Relaxed surfaces of Hg3Sn2Cs2 (I213)

Miller indices refer to the conventional cell with roughly a = 10.8 Å. A slab's termination, or an adsorbate's site, needn't be the most stable one. Unless it was free, the lattice is the bulk crystal's, which may come from another functional.

A (110) slab (16 Cs, 24 Hg and 16 Sn atoms), relaxed in r2SCAN with the first 22 atoms held:
56
Lattice="9.2089 0 0 -3.0696 17.3644 0 0 0 31.418" pbc="T T F"
Cs 2.675 2.171 13.829
Sn 7.87 2.171 13.829
Hg 6.103 4.315 13.785
Sn 1.731 10.853 13.829
Cs 5.744 10.853 13.829
Hg -0.036 12.998 13.785
Sn 4.539 6.604 13.99
Sn -1.6 15.286 13.99
Cs 0.132 6.325 14.152
Cs 3.201 15.008 14.152
Hg 6.103 1.137 15.709
Hg -0.036 9.819 15.709
Cs 3.201 8.496 17.266
Cs -2.938 17.178 17.266
Sn 1.469 4.434 17.428
Sn 4.539 13.116 17.428
Hg 3.106 2.196 17.633
Cs 6.271 4.714 17.589
Sn 7.609 8.497 17.589
Hg 6.176 10.879 17.633
Cs 0.132 13.396 17.589
Sn 1.469 17.179 17.589
Hg 2.338 5.096 8.853
Cs 5.867 4.096 9.78
Sn 4.505 0.169 9.877
Sn 7.61 8.801 9.867
Cs -0.225 12.827 9.909
Cs 3.181 8.908 10.075
Cs 0.033 0.041 10.18
Hg 2.848 15.142 10.275
Hg -0.373 6.374 10.398
Sn 3.928 12.66 10.735
Sn 0.557 3.807 11.054
Hg 6.059 1.051 11.993
Hg 6.164 7.585 11.954
Hg -0.041 9.679 12.008
Hg 0.067 16.277 11.989
Hg 2.815 5.321 12.143
Hg 5.95 14.031 12.055
Hg 3.319 5.658 19.254
Hg 6.175 1.188 19.41
Hg 0.115 9.723 19.439
Hg 3.089 11.868 19.435
Hg 6.196 14.252 19.385
Hg -0.023 3.223 19.467
Sn 5.62 7.352 20.238
Sn -1.122 15.598 20.86
Hg 3.518 9.017 20.986
Hg 9.179 0.127 21.179
Cs 2.779 15.161 21.171
Cs 0.057 6.47 21.413
Sn 7.506 2.366 21.534
Cs 3.182 2.029 21.595
Sn 1.52 10.851 21.564
Cs 6.66 11.292 21.648
Hg 4.145 5.631 22.357

A (110) slab (8 Cs, 12 Hg and 8 Sn atoms), relaxed in r2SCAN with the first 12 atoms held:
28
Lattice="9.2089 0 0 -3.0696 8.6822 0 0 0 29.8608" pbc="T T F"
Hg 6.176 5.401 11.994
Cs 6.271 1.798 13.829
Hg 3.106 4.315 13.785
Sn 4.539 6.697 13.829
Sn 1.469 2.078 13.99
Cs 0.132 6.698 14.152
Hg 6.103 5.375 15.709
Cs 0.132 0.186 17.266
Sn 1.469 8.59 17.428
Hg 6.103 2.196 17.633
Sn -1.339 4.341 17.589
Cs 2.675 4.341 17.589
Hg 3.598 0.586 8.756
Cs 3.345 4.192 9.794
Sn 7.543 4.208 9.881
Cs 9.074 0.034 10.052
Hg 0.188 6.219 10.369
Sn 2.288 7.958 10.987
Hg -0.01 3.285 11.963
Hg 3.242 0.894 12.124
Hg 2.846 1.18 19.334
Hg 6.066 5.5 19.406
Hg 3.141 7.616 19.436
Sn 0.771 2.615 20.564
Hg 8.955 0.116 21.087
Cs 0.061 6.373 21.191
Cs 5.869 2.394 21.521
Sn 4.542 6.393 21.547

A (321) slab (16 Cs, 24 Hg and 16 Sn atoms), relaxed in r2SCAN with the first 28 atoms held:
56
Lattice="9.2089 0 0 -3.0696 22.9709 0 0 0 30.0171" pbc="T T F"
Cs 2.675 9.024 12.574
Sn 7.87 9.024 12.574
Hg 0.036 14.757 12.625
Cs 6.271 20.158 12.696
Sn 1.469 20.475 12.756
Hg -0.036 1.182 13.301
Hg 6.103 7.012 13.318
Hg 3.106 12.765 13.268
Cs 0.132 4.993 13.629
Sn 4.539 4.782 13.874
Hg 6.103 10.675 13.944
Sn -1.6 16.583 13.934
Cs 3.201 16.689 14.239
Hg 6.176 14.318 14.672
Sn 1.731 0.82 15.416
Cs 5.744 0.82 15.416
Hg 3.106 6.553 15.467
Cs 0.132 11.954 15.538
Sn 4.539 12.271 15.598
Hg 6.176 4.561 16.11
Hg -0.036 15.949 16.143
Hg 6.103 21.779 16.16
Cs 0.132 19.76 16.471
Sn 4.539 19.549 16.716
Hg -0.036 2.471 16.786
Sn 1.469 8.379 16.776
Cs 6.271 8.485 17.081
Hg 0.036 6.114 17.514
Sn -2.47 19.581 8.701
Cs 0.093 16.735 9.313
Hg 5.841 22.039 9.748
Hg 3.464 15.395 10.291
Sn 5.414 17.392 10.309
Hg -0.243 20.202 10.485
Sn 7.945 1.514 10.842
Cs 6.407 12.947 10.937
Sn 1.715 13.251 10.916
Hg 3.206 18.859 11.248
Cs 3.239 1.544 11.395
Hg 3.182 22.408 11.705
Cs 5.554 15.608 18.09
Hg 2.849 21.315 18.076
Cs 3.236 3.887 18.366
Sn 7.606 4.068 18.438
Sn 1.286 15.116 18.403
Sn 3.721 0.021 18.82
Hg -1.058 12.787 18.978
Hg 6.07 19.271 19.016
Cs 2.696 11.573 19.082
Hg 3.168 7.759 19.236
Hg -0.349 16.904 19.688
Cs 8.943 0.249 19.865
Hg -0.439 20.748 20.137
Cs 2.785 18.583 20.924
Hg 2.382 22.613 21.259
Sn -1.784 18.665 21.358

A (321) slab (16 Cs, 24 Hg and 16 Sn atoms), relaxed in r2SCAN with the first 28 atoms held:
56
Lattice="9.2089 0 0 -3.0696 22.9709 0 0 0 30.0171" pbc="T T F"
Cs 2.675 9.024 12.574
Sn 7.87 9.024 12.574
Hg 0.036 14.757 12.625
Cs 6.271 20.158 12.696
Sn 1.469 20.475 12.756
Hg -0.036 1.182 13.301
Hg 6.103 7.012 13.318
Hg 3.106 12.765 13.268
Cs 0.132 4.993 13.629
Sn 4.539 4.782 13.874
Hg 6.103 10.675 13.944
Sn -1.6 16.583 13.934
Cs 3.201 16.689 14.239
Hg 6.176 14.318 14.672
Sn 1.731 0.82 15.416
Cs 5.744 0.82 15.416
Hg 3.106 6.553 15.467
Cs 0.132 11.954 15.538
Sn 4.539 12.271 15.598
Hg 6.176 4.561 16.11
Hg -0.036 15.949 16.143
Hg 6.103 21.779 16.16
Cs 0.132 19.76 16.471
Sn 4.539 19.549 16.716
Hg -0.036 2.471 16.786
Sn 1.469 8.379 16.776
Cs 6.271 8.485 17.081
Hg 0.036 6.114 17.514
Sn -2.474 19.566 8.723
Cs 0.107 16.722 9.307
Hg 5.827 22.037 9.746
Hg 3.486 15.369 10.328
Sn 5.422 17.383 10.326
Hg -0.235 20.184 10.487
Sn 7.937 1.511 10.835
Cs 6.443 12.894 10.928
Sn 1.711 13.242 10.915
Hg 3.206 18.86 11.247
Cs 3.234 1.557 11.394
Hg 3.179 22.415 11.703
Cs 5.551 15.619 18.094
Hg 2.892 21.293 18.131
Cs 3.25 3.83 18.371
Sn 7.607 4.069 18.438
Sn 1.308 15.132 18.399
Hg -1.021 12.842 18.982
Hg 6.076 19.265 19.011
Sn 0.802 22.949 19.036
Cs 2.709 11.555 19.072
Hg 3.179 7.733 19.233
Hg -0.34 16.905 19.7
Cs 8.992 0.233 19.868
Hg -0.389 20.705 20.219
Cs 2.819 18.592 20.978
Sn -1.814 18.625 21.362
Hg 2.536 22.565 21.485

A (211) slab (12 Cs, 18 Hg and 12 Sn atoms), relaxed in r2SCAN with the first 18 atoms held:
42
Lattice="9.2089 0 0 0 15.038 0 0 0 29.6821" pbc="T T F"
Sn 4.539 7.359 12.531
Hg 9.172 3.715 12.649
Sn 4.539 0 12.809
Cs 0.132 14.715 12.81
Hg 3.106 9.399 13.76
Sn 1.469 11.439 14.702
Sn 1.731 3.76 14.794
Cs 5.744 3.76 14.794
Hg 6.176 7.564 14.768
Cs 6.271 11.601 14.98
Hg 9.172 5.639 15.828
Hg 9.172 1.924 15.905
Hg 0.036 9.354 15.854
Cs 3.201 0 16.592
Sn 7.609 14.878 16.872
Hg 3.033 11.234 16.991
Sn 7.609 7.519 17.15
Cs 3.201 7.196 17.151
Sn 0.477 13.273 9.123
Hg 8.849 0.907 9.569
Cs 3.023 10.582 10.095
Sn 7.955 3.542 10.153
Cs 3.169 3.6 10.638
Hg 2.803 14.208 10.676
Sn 8.358 11.375 11.113
Hg 6.236 1.712 11.402
Hg 6.284 9.405 11.408
Hg 6.231 13.121 11.659
Cs 0.076 7.411 12.343
Hg 6.173 1.902 18.079
Cs 8.706 11.333 18.957
Hg 0.076 0.053 19.092
Sn 4.534 3.863 19.09
Cs 0.157 4.034 19.308
Sn 4.44 10.821 19.317
Hg 3.061 1.815 20.237
Hg 2.896 12.901 20.241
Hg 2.082 8.74 20.368
Cs 5.815 7.433 20.718
Cs 6.096 14.797 21.286
Sn 1.45 14.961 21.47
Hg 6.32 3.798 21.65
